Relaxed structures from a DFT study of these cases:
- (cyclopentadienyl)tris(dimethylamido)hafnium adsorbed on a full inhibitor layer of HCOOH (bound by HCOOH + OH* → CHO2* + H2O; 6.7 per nm²) on amorphous HfO2 with 6.7 OH per nm²
- (cyclopentadienyl)tris(dimethylamido)hafnium adsorbed on a full inhibitor layer of HCOOH (bound by HCOOH + OH* → CHO2* + H2O; 6.7 per nm²), less one molecule per cell, on amorphous HfO2 with 6.7 OH per nm²
- the reaction [CHO2]* + HfCp(NMe2)3 → NMe2* + [CHO2]Hf(C5H5)(NMe2)2* (HfCp(NMe2)3 = (cyclopentadienyl)tris(dimethylamido)hafnium) at a full inhibitor layer of HCOOH (bound by HCOOH + OH* → CHO2* + H2O; 6.7 per nm²), less one molecule per cell, on amorphous HfO2 with 6.7 OH per nm²
- the reaction O-H* + HfCp(NMe2)3 → O-Hf(C5H5)(NMe2)2* + HNMe2 (HfCp(NMe2)3 = (cyclopentadienyl)tris(dimethylamido)hafnium) at a full inhibitor layer of HCOOH (bound by HCOOH + OH* → CHO2* + H2O; 6.7 per nm²), less one molecule per cell, on amorphous HfO2 with 6.7 OH per nm²

They can include metastable forms and reference structures, such as a clean host or a free molecule. Learned potentials proposed many of the starting structures, and made any amorphous part.

A slab (C18H37Hf29N3O70), relaxed in r2SCAN+rVV10 with the first 49 atoms held:
157
Lattice="11.0452 0 0 -0.3012 10.8186 0 0 0 32.5" pbc="T T F"
H 3.936 6.808 6
O 4.147 7.473 6.655
H 0.503 1.544 7.021
H 2.618 3.776 7.005
O 1.034 0.885 7.479
O 1.971 3.436 7.627
H 6.892 8.544 7.691
O 1.544 9.102 7.869
O 9.528 8.735 8.066
Hf 3.057 7.979 8.209
H 4.377 10.627 8.22
O 2.018 6.307 8.3
O 4.565 9.685 8.312
O 6.901 8.257 8.61
Hf -0.088 9.996 8.559
O 10.165 4.413 8.75
Hf 2.333 1.742 8.914
O 4.261 1.958 8.916
Hf 1.026 4.792 8.981
H 6.879 6.044 8.958
O 9.872 0.572 9.287
O 6.962 5.309 9.578
O 7.571 2.533 9.751
Hf 8.725 8.243 9.782
O 1.72 0.124 9.932
Hf 5.617 9.168 10.042
O 1.548 3.061 10.13
Hf 8.717 4.309 10.109
O 3.958 7.954 10.117
Hf 5.618 2.347 10.356
O 9.403 6.454 10.389
O 10.53 9.066 10.431
O 5.564 0.263 10.567
Hf 8.797 1.012 10.78
O 7.66 9.826 10.836
O 0.983 5.385 10.872
O 5.046 4.194 10.951
O 6.887 7.56 10.973
O 9.74 2.813 11.216
Hf 6.206 5.764 11.69
O 1.466 8.172 11.661
Hf 0.733 10.249 11.7
Hf -0.152 6.857 11.828
Hf 0.517 3.438 11.92
O 7.726 4.499 11.956
O 4.279 2.079 12.061
O 6.846 1.814 12.203
Hf 3.387 7.977 12.179
O 5.192 9.052 12.168
O 9.934 0.184 12.26
O 0.988 1.479 12.321
O 4.169 6.129 12.368
O 2.786 10.19 12.545
Hf 5.215 0.314 12.646
O 10.326 5.051 12.645
Hf 4.012 3.942 12.781
O 9.385 8.115 12.771
Hf 7.367 8.695 12.774
O 2.066 4.056 13.211
O 6.752 6.892 13.494
Hf 7.441 3.186 13.591
O 5.765 4.336 13.632
O 6.693 10.452 13.565
O 0.4 9.91 13.675
Hf 10.734 1.061 13.95
O 0.421 6.928 13.921
O -0.035 3.112 14.143
O 8.81 1.764 14.278
O 2.985 8.156 14.255
O 4.391 0.206 14.537
O 8.282 4.832 14.622
O 3.809 2.973 14.726
Hf 10.311 5.099 14.664
Hf 10.133 8.62 14.704
Hf 2.214 10.108 14.652
O 7.977 8.714 14.908
O 1.593 1.152 14.978
O 6.43 1.894 15.022
Hf 7.918 0.199 15.245
Hf 1.809 3.192 15.161
H 5.784 4.846 15.182
Hf 7.57 6.631 15.366
O 9.607 10.552 15.362
Hf 1.82 6.976 15.465
O 9.587 6.834 15.562
O 1.082 5.057 15.653
O 0.949 8.794 15.823
Hf 4.7 1.623 15.889
O 3.52 6.004 15.911
O 6.094 5.222 16.067
O 5.951 10.051 16.372
O 9.797 4.019 16.574
O 5.786 7.811 16.554
C 5.385 9.01 16.743
O 3.04 10.79 16.722
O 0.536 2.694 16.907
O 3.245 2.868 17.12
O 7.936 1.151 17.2
C 10.449 3.166 17.212
Hf 4.724 5.988 17.346
H 4.456 9.116 17.307
O 7.999 6.593 17.55
O 5.879 1.93 17.682
O 1.551 7.057 17.697
H 1.548 9.998 17.824
C 7.126 1.841 17.87
C 2.391 10.706 17.867
H 10.827 0.122 18.122
H 9.992 2.759 18.128
H 8.314 9.465 18.153
C 3.247 3.386 18.271
O 3.823 4.47 18.532
O 3.61 7.384 18.517
C 7.521 6.198 18.628
C 2.332 7.352 18.612
H 7.542 2.435 18.692
O 2.991 0.498 18.873
O 6.302 5.948 18.851
C 9.055 9.497 18.936
C 10.233 10.269 18.917
H 2.726 2.867 19.08
H 6.476 9.43 19.233
H 5.194 10.661 19.162
H 8.216 6.062 19.468
H 1.911 7.616 19.592
H 0.372 3.466 19.682
C 5.902 10.144 19.823
H 0.86 1.791 19.978
H 9.253 4.173 20.025
C -0.119 10.035 20.133
C 9.009 8.784 20.161
C 0.265 2.614 20.372
H 0.827 10.476 20.414
N 7.073 0.263 20.507
N 9.919 2.239 20.529
H 8.208 8.143 20.5
H 5.295 9.573 20.542
H 5.655 1.841 20.63
Hf 9.105 0.366 20.826
C 9.135 3.423 20.824
H 8.069 3.197 20.908
C 10.17 9.112 20.9
C 6.249 1.183 21.282
H 0.71 2.934 21.329
H 9.448 3.905 21.764
H 5.54 0.631 21.917
H 6.859 1.802 21.943
H 10.424 8.743 21.882
N 9.079 0.394 22.869
H 7.31 9.712 22.955
H 10.559 1.848 23.163
C 8.022 10.224 23.609
C 10.01 1.091 23.727
H 8.672 9.459 24.066
H 10.746 0.41 24.185
H 7.449 10.688 24.425
H 9.488 1.597 24.553

A slab (C18H37Hf29N3O70), relaxed in r2SCAN+rVV10 with the first 49 atoms held:
157
Lattice="11.0452 0 0 -0.3012 10.8186 0 0 0 32.5" pbc="T T F"
H 3.936 6.808 6
O 4.147 7.473 6.655
H 0.503 1.544 7.021
H 2.618 3.776 7.005
O 1.034 0.885 7.479
O 1.971 3.436 7.627
H 6.892 8.544 7.691
O 1.544 9.102 7.869
O 9.528 8.735 8.066
Hf 3.057 7.979 8.209
H 4.377 10.627 8.22
O 2.018 6.307 8.3
O 4.565 9.685 8.312
O 6.901 8.257 8.61
Hf -0.088 9.996 8.559
O 10.165 4.413 8.75
Hf 2.333 1.742 8.914
O 4.261 1.958 8.916
Hf 1.026 4.792 8.981
H 6.879 6.044 8.958
O 9.872 0.572 9.287
O 6.962 5.309 9.578
O 7.571 2.533 9.751
Hf 8.725 8.243 9.782
O 1.72 0.124 9.932
Hf 5.617 9.168 10.042
O 1.548 3.061 10.13
Hf 8.717 4.309 10.109
O 3.958 7.954 10.117
Hf 5.618 2.347 10.356
O 9.403 6.454 10.389
O 10.53 9.066 10.431
O 5.564 0.263 10.567
Hf 8.797 1.012 10.78
O 7.66 9.826 10.836
O 0.983 5.385 10.872
O 5.046 4.194 10.951
O 6.887 7.56 10.973
O 9.74 2.813 11.216
Hf 6.206 5.764 11.69
O 1.466 8.172 11.661
Hf 0.733 10.249 11.7
Hf -0.152 6.857 11.828
Hf 0.517 3.438 11.92
O 7.726 4.499 11.956
O 4.279 2.079 12.061
O 6.846 1.814 12.203
Hf 3.387 7.977 12.179
O 5.192 9.052 12.168
O 9.968 0.176 12.238
O 1 1.495 12.333
O 4.143 6.135 12.358
O 2.801 10.192 12.588
Hf 5.237 0.319 12.668
Hf 4.007 3.918 12.742
O 10.339 5.069 12.684
O 9.394 8.112 12.747
Hf 7.352 8.675 12.786
O 2.061 4.058 13.207
O 5.754 4.321 13.523
O 6.735 6.882 13.487
Hf 7.433 3.22 13.603
O 6.68 10.434 13.603
O 0.424 9.925 13.686
Hf 10.718 1.072 13.943
O 0.404 6.975 13.949
O 8.815 1.78 14.226
O -0.041 3.128 14.179
H 4.715 6.261 14.314
O 3.002 8.127 14.28
O 4.419 0.26 14.585
O 8.267 4.83 14.711
Hf 10.295 5.12 14.707
Hf 10.117 8.629 14.666
Hf 2.24 10.164 14.675
O 3.798 3.029 14.781
O 8.018 8.69 14.859
O 1.585 1.166 15.006
O 6.443 1.922 15.019
Hf 1.796 3.209 15.148
Hf 7.907 0.216 15.274
C 4.65 5.912 15.342
O 9.602 10.565 15.342
Hf 7.568 6.677 15.451
Hf 1.785 7.053 15.471
O 1.132 5.104 15.625
O 9.609 6.864 15.645
O 0.956 8.838 15.848
Hf 4.748 1.71 15.947
O 5.696 5.497 15.931
O 3.57 5.953 15.971
O 5.825 7.926 16.394
O 9.924 4.112 16.674
O 3.389 0.075 16.768
O 6.569 10.093 16.799
O 0.684 2.814 17.007
O 8.18 1.524 17.087
C 5.816 9.067 17.196
O 3.505 3.036 17.272
H 10 9.543 17.3
C 10.64 3.354 17.353
H 4.78 9.377 17.366
O 7.543 6.19 17.475
O 6.045 1.971 17.662
O 1.655 7.007 17.676
H 9.005 8.119 17.742
C 7.297 2.089 17.77
H 1.58 10.18 17.901
C 3.628 4.028 18.033
Hf 5.727 6.465 17.979
C 2.545 10.716 17.956
C 9.557 8.979 18.122
H 8.003 10.266 18.249
H 10.291 3.118 18.374
H 2.687 4.43 18.441
O 4.708 4.584 18.361
O 3.736 7.359 18.415
O 6.261 8.518 18.499
H 10.394 0.589 18.626
H 7.647 2.763 18.572
C 2.507 7.174 18.576
H 10.362 8.622 18.758
N 8.674 9.865 18.912
O 3.346 0.248 19.003
H 9.124 6.363 19.147
C 9.812 0.141 19.436
H 2.128 7.165 19.615
H 7.714 5.034 19.802
H 10.7 6.843 19.768
H 9.198 0.915 19.891
C 9.68 6.565 20.067
H 7.003 0.749 20.226
N 6.182 6.449 20.192
H 10.197 10.557 20.183
Hf 7.312 8.497 20.256
H 6.241 4.353 20.497
C 6.92 5.214 20.523
H 4.573 10.038 20.549
H 4.331 5.508 20.644
H 9.757 5.628 20.637
H 4.318 7.271 20.804
N 9.064 7.612 20.88
C 4.92 6.379 20.957
C 6.619 10.78 20.96
C 5.478 9.971 21.138
H 7.362 5.271 21.526
H -0.09 8.175 21.627
C 7.61 10.368 21.891
H 5.126 6.261 22.028
C 9.955 7.89 21.99
H 8.597 10.788 22.001
C 5.769 9.052 22.173
H 10.093 7.001 22.624
H 5.1 8.308 22.569
H 9.59 8.699 22.619
C 7.077 9.302 22.644
H 7.573 8.758 23.432

A slab (C16H30Hf29N2O70), relaxed in r2SCAN+rVV10 with the first 49 atoms held:
147
Lattice="11.0452 0 0 -0.3012 10.8186 0 0 0 32.5" pbc="T T F"
H 3.936 6.808 6
O 4.147 7.473 6.655
H 0.503 1.544 7.021
H 2.618 3.776 7.005
O 1.034 0.885 7.479
O 1.971 3.436 7.627
H 6.892 8.544 7.691
O 1.544 9.102 7.869
O 9.528 8.735 8.066
Hf 3.057 7.979 8.209
H 4.377 10.627 8.22
O 2.018 6.307 8.3
O 4.565 9.685 8.312
O 6.901 8.257 8.61
Hf -0.088 9.996 8.559
O 10.165 4.413 8.75
Hf 2.333 1.742 8.914
O 4.261 1.958 8.916
Hf 1.026 4.792 8.981
H 6.879 6.044 8.958
O 9.872 0.572 9.287
O 6.962 5.309 9.578
O 7.571 2.533 9.751
Hf 8.725 8.243 9.782
O 1.72 0.124 9.932
Hf 5.617 9.168 10.042
O 1.548 3.061 10.13
Hf 8.717 4.309 10.109
O 3.958 7.954 10.117
Hf 5.618 2.347 10.356
O 9.403 6.454 10.389
O 10.53 9.066 10.431
O 5.564 0.263 10.567
Hf 8.797 1.012 10.78
O 7.66 9.826 10.836
O 0.983 5.385 10.872
O 5.046 4.194 10.951
O 6.887 7.56 10.973
O 9.74 2.813 11.216
Hf 6.206 5.764 11.69
O 1.466 8.172 11.661
Hf 0.733 10.249 11.7
Hf -0.152 6.857 11.828
Hf 0.517 3.438 11.92
O 7.726 4.499 11.956
O 4.279 2.079 12.061
O 6.846 1.814 12.203
Hf 3.387 7.977 12.179
O 5.192 9.052 12.168
O 9.959 0.179 12.241
O 1.001 1.489 12.322
O 4.154 6.133 12.373
O 2.794 10.173 12.558
Hf 5.226 0.311 12.652
O 10.335 5.06 12.674
Hf 4.024 3.907 12.776
O 9.387 8.112 12.776
Hf 7.359 8.682 12.781
O 2.078 4.045 13.211
O 6.743 6.895 13.481
Hf 7.427 3.221 13.608
O 5.764 4.333 13.571
O 6.694 10.447 13.571
O 0.419 9.919 13.678
Hf 10.733 1.066 13.94
O 0.435 6.953 13.921
O 8.814 1.765 14.249
O -0.029 3.116 14.162
O 3.026 8.141 14.29
H 4.814 6.437 14.36
O 4.366 0.308 14.513
O 8.286 4.82 14.709
Hf 10.329 5.094 14.695
Hf 10.135 8.636 14.695
Hf 2.232 10.158 14.661
O 3.822 2.97 14.817
O 7.989 8.707 14.924
O 1.568 1.16 14.991
O 6.501 1.95 15.108
Hf 1.836 3.188 15.147
Hf 7.927 0.224 15.243
O 9.613 10.558 15.339
C 4.689 6.009 15.352
Hf 7.632 6.655 15.425
Hf 1.799 7.028 15.45
O 1.129 5.087 15.633
O 9.66 6.846 15.614
O 3.551 5.851 15.838
O 0.938 8.808 15.824
Hf 4.802 1.598 15.994
O 5.719 5.703 16.02
O 5.806 10.294 16.299
O 9.926 4.012 16.642
O 5.775 8.122 16.749
O 3.028 10.799 16.707
O 0.746 2.807 17.002
C 5.461 9.306 17.008
O 8.059 0.935 17.297
O 3.618 2.911 17.331
C 10.664 3.275 17.326
O 7.625 6.398 17.409
O 1.805 7.072 17.636
H 1.421 10.218 17.798
O 5.998 1.668 17.851
H 4.857 9.509 17.901
C 2.425 10.665 17.885
C 3.855 3.919 18.044
H 10.014 7.922 17.96
C 7.192 1.38 18.097
H 10.296 2.983 18.324
O 4.99 4.403 18.273
Hf 5.919 6.377 18.257
H 8.563 8.891 18.263
H 2.974 4.396 18.498
O 3.836 6.898 18.556
C 2.591 7.009 18.606
C 9.51 8.562 18.694
O 3.236 0.149 18.937
H 10.14 9.447 18.865
H 7.879 3.808 18.97
H 7.526 1.526 19.136
H 8.897 5.235 19.071
O 6.211 7.949 19.493
C 8.205 4.615 19.636
H 2.138 7.06 19.608
H -0.038 6.653 19.81
N 9.279 7.838 19.935
N 7.044 5.412 20.078
H 5.911 3.639 20.343
H 8.715 4.163 20.498
C 10.523 7.36 20.499
H 0.186 8.182 20.688
Hf 7.497 7.433 20.777
C 6.168 4.551 20.89
H 5.236 5.067 21.136
H 10.357 6.835 21.446
H 6.658 4.263 21.828
H 7.194 10.129 22.346
H 5.053 8.524 22.469
C 7.2 9.087 22.632
C 6.067 8.242 22.711
C 8.342 8.333 23.003
H 9.357 8.699 23.034
C 6.512 6.959 23.094
H 5.889 6.093 23.252
C 7.919 7.015 23.278
H 8.55 6.193 23.585

A slab (C18H37Hf29N3O70), relaxed in r2SCAN+rVV10 with the first 49 atoms held:
157
Lattice="11.0452 0 0 -0.3012 10.8186 0 0 0 32.5" pbc="T T F"
H 3.936 6.808 6
O 4.147 7.473 6.655
H 0.503 1.544 7.021
H 2.618 3.776 7.005
O 1.034 0.885 7.479
O 1.971 3.436 7.627
H 6.892 8.544 7.691
O 1.544 9.102 7.869
O 9.528 8.735 8.066
Hf 3.057 7.979 8.209
H 4.377 10.627 8.22
O 2.018 6.307 8.3
O 4.565 9.685 8.312
O 6.901 8.257 8.61
Hf -0.088 9.996 8.559
O 10.165 4.413 8.75
Hf 2.333 1.742 8.914
O 4.261 1.958 8.916
Hf 1.026 4.792 8.981
H 6.879 6.044 8.958
O 9.872 0.572 9.287
O 6.962 5.309 9.578
O 7.571 2.533 9.751
Hf 8.725 8.243 9.782
O 1.72 0.124 9.932
Hf 5.617 9.168 10.042
O 1.548 3.061 10.13
Hf 8.717 4.309 10.109
O 3.958 7.954 10.117
Hf 5.618 2.347 10.356
O 9.403 6.454 10.389
O 10.53 9.066 10.431
O 5.564 0.263 10.567
Hf 8.797 1.012 10.78
O 7.66 9.826 10.836
O 0.983 5.385 10.872
O 5.046 4.194 10.951
O 6.887 7.56 10.973
O 9.74 2.813 11.216
Hf 6.206 5.764 11.69
O 1.466 8.172 11.661
Hf 0.733 10.249 11.7
Hf -0.152 6.857 11.828
Hf 0.517 3.438 11.92
O 7.726 4.499 11.956
O 4.279 2.079 12.061
O 6.846 1.814 12.203
Hf 3.387 7.977 12.179
O 5.192 9.052 12.168
O 9.953 0.177 12.241
O 0.999 1.486 12.328
O 4.176 6.129 12.381
O 2.798 10.179 12.548
Hf 5.212 0.309 12.651
O 10.345 5.067 12.676
Hf 4.034 3.928 12.757
O 9.385 8.122 12.753
Hf 7.375 8.711 12.763
O 2.09 4.023 13.143
O 6.777 6.88 13.464
Hf 7.474 3.196 13.6
O 5.78 4.309 13.593
O 6.684 10.462 13.561
O 0.415 9.912 13.675
Hf 10.733 1.055 13.944
O 0.376 6.983 13.969
O -0.044 3.13 14.154
O 8.821 1.745 14.256
O 2.999 8.149 14.287
O 4.368 0.299 14.531
O 8.328 4.799 14.689
Hf 10.371 5.177 14.69
Hf 10.135 8.6 14.702
Hf 2.223 10.138 14.653
O 3.81 2.99 14.799
O 7.983 8.731 14.866
O 1.551 1.158 15.001
O 6.508 1.941 15.11
Hf 1.827 3.19 15.06
H 5.579 4.91 15.107
Hf 7.949 0.178 15.247
Hf 7.513 6.624 15.337
O 9.629 10.545 15.349
O 1.284 5.113 15.503
O 9.533 6.847 15.632
Hf 1.874 7.068 15.642
O 5.902 5.383 15.913
O 0.971 8.86 15.854
Hf 4.798 1.636 15.962
O 5.889 10.122 16.252
O 5.929 7.891 16.456
C 5.352 9.013 16.471
O 3.307 0.089 16.747
O 10.092 4.104 16.675
H 4.291 9.012 16.728
O 3.428 6.668 16.792
O 0.93 2.926 17.04
O 8.034 0.939 17.281
O 4.058 3.301 17.278
C 10.846 3.391 17.368
O 7.538 6.249 17.593
O 0.752 6.863 17.559
Hf 5.012 6.098 17.673
O 5.933 1.522 17.837
H 1.428 10.183 17.781
C 2.597 0.039 17.86
C 7.153 1.358 18.077
C 7.571 5.141 18.222
H 10.491 3.119 18.377
H 8.547 4.673 18.4
C 3.803 3.455 18.493
O 6.523 4.6 18.631
C 0.84 6.479 18.734
H 3.319 8.434 18.794
O 2.864 0.65 18.873
O 3.829 4.617 19.012
H 4.714 9.528 18.973
H 7.489 1.604 19.095
H 3.55 2.587 19.102
N 5.133 7.451 19.218
H -0.111 6.276 19.258
C 4.249 8.598 19.342
O 1.909 6.322 19.391
H 6.992 8.461 19.425
H 1.315 2.751 19.498
C 6.357 7.727 19.949
H 6.944 6.821 20.104
H 3.992 8.778 20.394
C 1.391 3.142 20.501
H 10.725 4.563 20.663
H 1.638 8.307 20.655
H 6.127 8.14 20.938
H 5.084 3.185 20.953
Hf 2.816 5.273 21.032
C 0.536 4.083 21.115
H 3.156 2.045 21.276
C 2.38 2.776 21.438
H 6.52 4.063 21.444
C 5.476 3.853 21.72
C 1.682 8.18 21.733
N 4.713 5.083 21.814
N 2.387 6.967 22.101
H 0.653 8.182 22.127
H 2.182 9.066 22.15
C 0.996 4.302 22.434
H 6.456 6.142 22.352
C 2.143 3.497 22.633
H 5.494 3.3 22.675
C 5.414 6.011 22.676
H 4.934 6.987 22.67
H 0.551 4.967 23.157
H 2.728 3.43 23.538
C 2.48 6.899 23.549
H 5.453 5.649 23.718
H 2.962 5.976 23.879
H 1.485 6.951 24.02
H 3.069 7.735 23.951

A slab (C18H37Hf29N3O70), relaxed in r2SCAN+rVV10 with the first 49 atoms held:
157
Lattice="11.0452 0 0 -0.3012 10.8186 0 0 0 32.5" pbc="T T F"
H 3.936 6.808 6
O 4.147 7.473 6.655
H 0.503 1.544 7.021
H 2.618 3.776 7.005
O 1.034 0.885 7.479
O 1.971 3.436 7.627
H 6.892 8.544 7.691
O 1.544 9.102 7.869
O 9.528 8.735 8.066
Hf 3.057 7.979 8.209
H 4.377 10.627 8.22
O 2.018 6.307 8.3
O 4.565 9.685 8.312
O 6.901 8.257 8.61
Hf -0.088 9.996 8.559
O 10.165 4.413 8.75
Hf 2.333 1.742 8.914
O 4.261 1.958 8.916
Hf 1.026 4.792 8.981
H 6.879 6.044 8.958
O 9.872 0.572 9.287
O 6.962 5.309 9.578
O 7.571 2.533 9.751
Hf 8.725 8.243 9.782
O 1.72 0.124 9.932
Hf 5.617 9.168 10.042
O 1.548 3.061 10.13
Hf 8.717 4.309 10.109
O 3.958 7.954 10.117
Hf 5.618 2.347 10.356
O 9.403 6.454 10.389
O 10.53 9.066 10.431
O 5.564 0.263 10.567
Hf 8.797 1.012 10.78
O 7.66 9.826 10.836
O 0.983 5.385 10.872
O 5.046 4.194 10.951
O 6.887 7.56 10.973
O 9.74 2.813 11.216
Hf 6.206 5.764 11.69
O 1.466 8.172 11.661
Hf 0.733 10.249 11.7
Hf -0.152 6.857 11.828
Hf 0.517 3.438 11.92
O 7.726 4.499 11.956
O 4.279 2.079 12.061
O 6.846 1.814 12.203
Hf 3.387 7.977 12.179
O 5.192 9.052 12.168
O 9.935 0.182 12.259
O 0.985 1.483 12.326
O 4.166 6.131 12.375
O 2.787 10.176 12.547
Hf 5.222 0.317 12.646
O 10.341 5.061 12.67
Hf 4.012 3.932 12.756
O 9.387 8.116 12.761
Hf 7.377 8.715 12.758
O 2.069 4.032 13.182
O 6.767 6.894 13.458
Hf 7.454 3.199 13.601
O 5.77 4.339 13.585
O 6.692 10.464 13.56
O 0.404 9.91 13.679
Hf 10.734 1.063 13.956
O 0.379 6.962 13.974
O -0.033 3.129 14.182
O 8.817 1.765 14.274
O 2.99 8.135 14.286
O 4.378 0.257 14.52
Hf 2.222 10.124 14.648
O 3.824 2.989 14.714
O 8.314 4.823 14.659
Hf 10.357 5.155 14.685
Hf 10.13 8.605 14.707
O 7.987 8.735 14.871
O 1.581 1.155 14.983
O 6.465 1.93 15.057
Hf 1.839 3.185 15.133
H 5.616 4.916 15.082
Hf 7.927 0.199 15.247
Hf 7.515 6.645 15.322
O 9.616 10.554 15.367
O 1.236 5.091 15.585
O 9.537 6.844 15.643
Hf 1.854 7.059 15.618
Hf 4.734 1.638 15.911
O 5.931 5.347 15.926
O 0.962 8.849 15.859
O 5.818 7.899 16.304
O 5.887 10.144 16.299
C 5.335 9.042 16.526
O 3.323 0.051 16.717
O 9.942 4.113 16.667
O 3.368 6.594 16.792
O 0.663 2.76 16.974
H 4.34 9.067 16.981
O 3.429 2.999 17.131
O 7.962 1.057 17.264
C 10.592 3.246 17.292
Hf 5.032 6.119 17.623
O 7.455 6.492 17.585
O 0.703 6.929 17.631
O 5.882 1.785 17.744
H 1.297 10.415 17.654
C 2.577 0.073 17.809
C 7.102 1.617 17.994
H 1.258 5.053 18.137
H 10.149 2.866 18.23
C 3.418 3.455 18.318
C 7.661 5.431 18.282
C 0.708 5.966 18.398
H 8.702 5.154 18.486
H 10.441 9.527 18.469
O 3.959 4.529 18.65
O 6.708 4.76 18.703
O 2.928 0.542 18.869
H 7.451 2.002 18.963
H 6.926 8.505 18.967
H 2.896 2.872 19.085
N 5.077 7.535 19.11
H 5.538 9.602 19.188
H 0.612 8.653 19.385
O 0.094 5.934 19.526
H 3.286 8.615 19.512
C 5.959 8.618 19.459
C -0.193 9.398 19.478
H 3.126 6.849 19.563
H 8.381 10.274 19.617
C 3.8 7.68 19.789
H 0.283 10.333 19.798
N 9.821 8.97 20.422
H 6.132 8.656 20.545
C 8.824 9.998 20.583
H 8.686 4.488 20.728
H 7.218 6.721 20.797
H 3.939 7.695 20.879
H 9.575 0.09 21.006
Hf 10.425 7.169 21.036
H 8.025 9.669 21.244
C 8.782 5.284 21.45
C 8.008 6.463 21.487
N 1.104 7.621 22.005
H 0.982 9.716 21.969
H 1.581 5.58 22.239
H 2.608 9.08 22.254
C 9.701 5.323 22.528
H 2.922 6.682 22.519
C 1.542 8.923 22.464
C 8.454 7.238 22.588
C 1.841 6.556 22.658
H 10.432 4.563 22.763
H 8.064 8.198 22.89
C 9.492 6.529 23.238
H 1.403 9.033 23.551
H 1.65 6.525 23.743
H 10.041 6.857 24.109

A slab (C7H14Hf28O70), relaxed in r2SCAN+rVV10 with the first 49 atoms held:
119
Lattice="11.0452 0 0 -0.3012 10.8186 0 0 0 27.5" pbc="T T F"
H 3.936 6.808 6
O 4.147 7.473 6.655
H 0.503 1.544 7.021
H 2.618 3.776 7.005
O 1.034 0.885 7.479
O 1.971 3.436 7.627
H 6.892 8.544 7.691
O 1.544 9.102 7.869
O 9.528 8.735 8.066
Hf 3.057 7.979 8.209
H 4.377 10.627 8.22
O 2.018 6.307 8.3
O 4.565 9.685 8.312
O 6.901 8.257 8.61
Hf -0.088 9.996 8.559
O 10.165 4.413 8.75
Hf 2.333 1.742 8.914
O 4.261 1.958 8.916
Hf 1.026 4.792 8.981
H 6.879 6.044 8.958
O 9.872 0.572 9.287
O 6.962 5.309 9.578
O 7.571 2.533 9.751
Hf 8.725 8.243 9.782
O 1.72 0.124 9.932
Hf 5.617 9.168 10.042
O 1.548 3.061 10.13
Hf 8.717 4.309 10.109
O 3.958 7.954 10.117
Hf 5.618 2.347 10.356
O 9.403 6.454 10.389
O 10.53 9.066 10.431
O 5.564 0.263 10.567
Hf 8.797 1.012 10.78
O 7.66 9.826 10.836
O 0.983 5.385 10.872
O 5.046 4.194 10.951
O 6.887 7.56 10.973
O 9.74 2.813 11.215
Hf 6.206 5.764 11.69
O 1.466 8.172 11.661
Hf 0.733 10.249 11.7
Hf -0.152 6.857 11.828
Hf 0.517 3.438 11.92
O 7.726 4.499 11.956
O 4.279 2.079 12.061
O 6.846 1.814 12.203
Hf 3.387 7.977 12.179
O 5.192 9.052 12.168
O 9.953 0.191 12.246
O 1.003 1.486 12.32
O 4.179 6.12 12.384
O 2.807 10.172 12.535
Hf 5.217 0.303 12.644
Hf 3.978 3.919 12.739
O 10.349 5.065 12.684
O 9.388 8.126 12.751
Hf 7.385 8.712 12.761
O 2.072 4.025 13.149
O 6.777 6.883 13.453
Hf 7.539 3.148 13.59
O 5.788 4.354 13.595
O 6.698 10.468 13.551
O 0.42 9.919 13.669
Hf 10.773 1.057 13.956
O 0.38 6.982 13.993
O -0.013 3.129 14.179
O 8.85 1.751 14.251
O 2.997 8.142 14.304
O 4.399 0.272 14.515
H 5.68 4.815 14.528
O 3.838 3.013 14.703
O 8.307 4.802 14.652
Hf 10.388 5.181 14.71
Hf 10.143 8.601 14.71
Hf 2.242 10.107 14.652
O 7.966 8.729 14.87
O 1.598 1.157 14.988
O 6.488 1.95 15.012
Hf 1.841 3.18 15.141
Hf 7.949 0.18 15.235
Hf 7.515 6.601 15.314
O 9.621 10.548 15.343
O 1.327 5.115 15.527
O 9.51 6.845 15.603
Hf 1.84 7.089 15.739
O 5.793 5.448 15.779
O 0.952 8.898 15.833
Hf 4.765 1.651 15.899
O 5.911 10.203 16.36
O 9.999 4.155 16.621
O 5.978 7.983 16.631
O 3.369 0.028 16.693
C 5.444 9.124 16.779
O 3.44 6.865 16.942
O 0.745 2.865 17
O 3.461 2.95 17.14
O 8.026 1.119 17.196
C 10.687 3.388 17.327
H 4.498 9.162 17.326
Hf 5.083 6.089 17.426
O 0.69 6.931 17.483
O 7.569 6.173 17.558
O 5.977 1.919 17.682
C 2.754 0.013 17.874
C 7.203 1.742 17.912
H 1.536 10.221 17.871
H 10.306 3.14 18.326
C 3.548 3.481 18.28
O 4.301 4.462 18.517
C 0.591 6.203 18.545
O 3.173 0.591 18.848
H 7.591 2.176 18.844
C 7.399 6.532 18.758
H 1.554 5.752 18.879
H 2.944 3.077 19.097
O 10.616 6 19.18
O 6.222 6.711 19.198
H 8.275 6.659 19.403
